Relaxed structures from a DFT study of the etch step (*Si)2(*SiF)SiF + H2O(g) → (*Si)2(*SiF)Si(OH) + HF(g) (H2O replacing F) on Si(100)-(2×1), with one F on each dimer atom

They can include metastable forms, forms that only their symmetry keeps from distorting, and reference structures, such as a clean host or a free molecule. Many lattices were held, and may come from another functional. Learned potentials proposed many of the starting structures, and made any amorphous part.

A slab (8 F, 18 H, 1 O and 56 Si atoms), relaxed in r2SCAN+rVV10 with the first 32 atoms held:
83
Lattice="10.8715 0 0 0 10.8715 0 0 0 25" pbc="T T F"
H 0.806 0.806 6.004
H 6.24 0.804 6
H 1.912 1.912 6.004
H 7.35 1.914 6
H 3.523 3.523 6.004
H 8.957 3.522 6
H 4.63 4.63 6.004
H 10.068 4.632 6
H 0.804 6.24 6
H 6.241 6.241 6.004
H 1.914 7.35 6
H 7.348 7.348 6.004
H 3.522 8.957 6
H 8.959 8.959 6.004
H 4.632 10.068 6
H 10.066 10.066 6.004
Si 0 0 6.927
Si 5.436 0 6.927
Si 2.718 2.718 6.927
Si 8.154 2.718 6.927
Si 0 5.436 6.927
Si 5.436 5.436 6.927
Si 2.718 8.154 6.927
Si 8.154 8.154 6.927
Si 4.077 1.359 8.286
Si 9.513 1.359 8.286
Si 1.359 4.077 8.286
Si 6.795 4.077 8.286
Si 4.077 6.795 8.286
Si 9.513 6.795 8.286
Si 1.359 9.513 8.286
Si 6.795 9.513 8.286
Si 8.133 0.023 9.641
Si 5.456 2.7 9.642
Si 10.849 2.738 9.642
Si 8.171 5.417 9.642
Si 2.701 5.455 9.642
Si 0.023 8.133 9.641
Si 5.416 8.171 9.642
Si 2.739 10.848 9.641
Si 1.359 1.357 10.921
Si 4.08 4.078 10.933
Si 6.792 6.793 10.933
Si 9.513 9.514 10.922
Si 6.796 1.364 11.07
Si 9.507 4.077 11.068
Si 1.365 6.794 11.068
Si 4.078 9.508 11.069
Si 0.001 0 12.249
Si 2.716 2.714 12.246
Si 8.157 8.156 12.246
Si 5.435 5.436 12.27
Si 0 5.435 12.449
Si 5.437 0.001 12.454
Si 8.145 2.727 12.471
Si 2.728 8.146 12.469
Si 9.571 1.305 13.72
Si 4.018 1.412 13.716
Si 1.416 4.019 13.709
Si 9.456 6.849 13.71
Si 6.856 9.461 13.715
Si 1.303 9.565 13.719
Si 6.731 4.139 13.755
Si 4.14 6.733 13.753
Si 2.215 0.499 14.918
Si 0.507 2.216 14.917
Si 4.91 3.215 14.935
Si 3.199 4.928 14.947
Si 7.67 5.946 14.948
Si 5.96 7.66 14.933
Si 10.368 8.652 14.915
Si 8.662 10.369 14.916
F 2.611 0.105 16.425
F 0.122 2.603 16.428
F 5.318 2.747 16.426
F 2.653 5.322 16.406
F 8.209 5.554 16.41
F 5.55 8.138 16.42
F 10.754 8.264 16.425
F 8.275 10.758 16.426
O 5.434 5.448 16.91
H 5.729 4.732 17.485
H 5.138 6.159 17.491

A slab (8 F, 18 H, 1 O and 56 Si atoms), relaxed in r2SCAN+rVV10 with the first 32 atoms held:
83
Lattice="10.8715 0 0 0 10.8715 0 0 0 25" pbc="T T F"
H 0.806 0.806 6.004
H 6.24 0.804 6
H 1.912 1.912 6.004
H 7.35 1.914 6
H 3.523 3.523 6.004
H 8.957 3.522 6
H 4.63 4.63 6.004
H 10.068 4.632 6
H 0.804 6.24 6
H 6.241 6.241 6.004
H 1.914 7.35 6
H 7.348 7.348 6.004
H 3.522 8.957 6
H 8.959 8.959 6.004
H 4.632 10.068 6
H 10.066 10.066 6.004
Si 0 0 6.927
Si 5.436 0 6.927
Si 2.718 2.718 6.927
Si 8.154 2.718 6.927
Si 0 5.436 6.927
Si 5.436 5.436 6.927
Si 2.718 8.154 6.927
Si 8.154 8.154 6.927
Si 4.077 1.359 8.286
Si 9.513 1.359 8.286
Si 1.359 4.077 8.286
Si 6.795 4.077 8.286
Si 4.077 6.795 8.286
Si 9.513 6.795 8.286
Si 1.359 9.513 8.286
Si 6.795 9.513 8.286
Si 8.136 0.019 9.643
Si 5.458 2.696 9.639
Si 10.852 2.737 9.643
Si 8.175 5.416 9.639
Si 2.698 5.457 9.64
Si 0.018 8.137 9.642
Si 5.414 8.175 9.642
Si 2.736 10.852 9.641
Si 1.357 1.356 10.931
Si 4.081 4.077 10.921
Si 6.799 6.797 10.923
Si 9.516 9.517 10.936
Si 6.796 1.357 11.067
Si 9.509 4.076 11.067
Si 1.361 6.801 11.064
Si 4.071 9.512 11.069
Si 2.723 2.719 12.245
Si 5.441 5.437 12.243
Si 8.152 8.156 12.254
Si 0.01 10.866 12.272
Si 10.869 5.442 12.449
Si 5.433 0 12.456
Si 8.152 2.716 12.462
Si 2.713 8.157 12.467
Si 9.565 1.303 13.731
Si 4.018 1.415 13.722
Si 1.414 4.024 13.704
Si 6.733 4.132 13.721
Si 4.139 6.739 13.706
Si 9.456 6.852 13.721
Si 6.843 9.455 13.725
Si 1.303 9.558 13.756
Si 2.216 0.505 14.932
Si 0.512 2.219 14.91
Si 4.917 3.229 14.92
Si 3.213 4.95 14.907
Si 7.65 5.937 14.916
Si 5.937 7.642 14.926
Si 10.354 8.654 14.941
Si 8.648 10.368 14.926
F 2.63 8.058 15.979
F 0.178 2.65 16.428
F 5.281 2.862 16.443
O 2.84 5.542 16.434
F 8.037 5.548 16.426
H 2.649 7.187 16.362
F 5.585 8.003 16.449
F 8.258 10.762 16.433
F 2.603 0.194 16.456
F 10.662 8.253 16.464
H 2.435 4.963 17.089

A slab (8 F, 18 H, 1 O and 56 Si atoms), relaxed in r2SCAN+rVV10 with the first 32 atoms held:
83
Lattice="10.8715 0 0 0 10.8715 0 0 0 25" pbc="T T F"
H 0.806 0.806 6.004
H 6.24 0.804 6
H 1.912 1.912 6.004
H 7.35 1.914 6
H 3.523 3.523 6.004
H 8.957 3.522 6
H 4.63 4.63 6.004
H 10.068 4.632 6
H 0.804 6.24 6
H 6.241 6.241 6.004
H 1.914 7.35 6
H 7.348 7.348 6.004
H 3.522 8.957 6
H 8.959 8.959 6.004
H 4.632 10.068 6
H 10.066 10.066 6.004
Si 0 0 6.927
Si 5.436 0 6.927
Si 2.718 2.718 6.927
Si 8.154 2.718 6.927
Si 0 5.436 6.927
Si 5.436 5.436 6.927
Si 2.718 8.154 6.927
Si 8.154 8.154 6.927
Si 4.077 1.359 8.286
Si 9.513 1.359 8.286
Si 1.359 4.077 8.286
Si 6.795 4.077 8.286
Si 4.077 6.795 8.286
Si 9.513 6.795 8.286
Si 1.359 9.513 8.286
Si 6.795 9.513 8.286
Si 8.135 0.019 9.641
Si 5.455 2.699 9.642
Si 10.852 2.737 9.642
Si 8.173 5.417 9.641
Si 2.699 5.455 9.641
Si 0.021 8.134 9.642
Si 5.415 8.173 9.642
Si 2.737 10.852 9.641
Si 1.357 1.356 10.928
Si 4.08 4.08 10.929
Si 6.793 6.793 10.928
Si 9.515 9.514 10.927
Si 6.796 1.358 11.065
Si 9.512 4.076 11.066
Si 1.366 6.798 11.067
Si 4.071 9.508 11.067
Si 2.718 2.718 12.248
Si 8.154 8.154 12.248
Si 5.428 5.446 12.261
Si 0.008 10.862 12.26
Si 8.153 2.717 12.458
Si 0.003 5.439 12.451
Si 2.718 8.153 12.471
Si 5.434 10.867 12.452
Si 9.57 1.301 13.718
Si 4.022 1.414 13.717
Si 1.414 4.021 13.717
Si 6.737 4.134 13.718
Si 4.136 6.754 13.747
Si 9.459 6.852 13.716
Si 6.85 9.455 13.718
Si 1.3 9.553 13.745
Si 2.21 0.506 14.908
Si 0.501 2.217 14.921
Si 4.935 3.218 14.921
Si 3.226 4.929 14.91
Si 7.658 5.935 14.917
Si 5.955 7.65 14.934
Si 10.354 8.656 14.934
Si 8.652 10.37 14.919
O 2.722 8.154 16.002
F 2.617 0.114 16.427
F 0.122 2.605 16.432
F 5.316 2.827 16.431
F 2.82 5.32 16.428
F 8.054 5.544 16.424
F 8.261 10.761 16.427
F 5.647 8.042 16.461
F 10.666 8.262 16.46
H 2.563 7.406 16.592
H 2.873 8.91 16.584

A slab (8 F, 18 H, 1 O and 56 Si atoms), relaxed in r2SCAN+rVV10 with the first 32 atoms held:
83
Lattice="10.8715 0 0 0 10.8715 0 0 0 25" pbc="T T F"
H 0.806 0.806 6.004
H 6.24 0.804 6
H 1.912 1.912 6.004
H 7.35 1.914 6
H 3.523 3.523 6.004
H 8.957 3.522 6
H 4.63 4.63 6.004
H 10.068 4.632 6
H 0.804 6.24 6
H 6.241 6.241 6.004
H 1.914 7.35 6
H 7.348 7.348 6.004
H 3.522 8.957 6
H 8.959 8.959 6.004
H 4.632 10.068 6
H 10.066 10.066 6.004
Si 0 0 6.927
Si 5.436 0 6.927
Si 2.718 2.718 6.927
Si 8.154 2.718 6.927
Si 0 5.436 6.927
Si 5.436 5.436 6.927
Si 2.718 8.154 6.927
Si 8.154 8.154 6.927
Si 4.077 1.359 8.286
Si 9.513 1.359 8.286
Si 1.359 4.077 8.286
Si 6.795 4.077 8.286
Si 4.077 6.795 8.286
Si 9.513 6.795 8.286
Si 1.359 9.513 8.286
Si 6.795 9.513 8.286
Si 8.13 0.02 9.641
Si 5.454 2.698 9.642
Si 10.854 2.738 9.642
Si 8.177 5.415 9.642
Si 2.699 5.452 9.642
Si 0.02 8.131 9.641
Si 5.416 8.176 9.641
Si 2.737 10.855 9.642
Si 1.361 1.362 10.932
Si 4.074 4.072 10.932
Si 6.797 6.796 10.923
Si 9.509 9.51 10.922
Si 6.791 1.36 11.07
Si 9.517 4.076 11.069
Si 1.359 6.789 11.068
Si 4.077 9.518 11.067
Si 5.439 5.437 12.244
Si 10.867 10.869 12.244
Si 2.717 2.717 12.269
Si 8.153 8.153 12.254
Si 2.718 8.154 12.448
Si 5.428 0.009 12.469
Si 8.154 2.717 12.455
Si 0.008 5.426 12.469
Si 9.567 1.299 13.716
Si 6.741 4.137 13.715
Si 4.133 6.737 13.706
Si 9.459 6.85 13.722
Si 6.848 9.458 13.723
Si 1.303 9.571 13.707
Si 4.014 1.422 13.753
Si 1.422 4.013 13.753
Si 2.207 0.484 14.948
Si 0.495 2.195 14.936
Si 4.941 3.241 14.933
Si 3.228 4.952 14.946
Si 7.649 5.942 14.919
Si 5.933 7.649 14.914
Si 10.375 8.658 14.913
Si 8.66 10.365 14.918
F 0.016 2.609 16.421
F 5.414 2.831 16.421
F 2.833 5.49 16.407
F 8.03 5.553 16.431
F 5.54 8.031 16.425
F 10.763 8.274 16.424
F 2.605 10.81 16.406
F 8.283 10.753 16.432
O 2.713 2.711 16.899
H 3.425 2.401 17.471
H 2.026 3.052 17.484
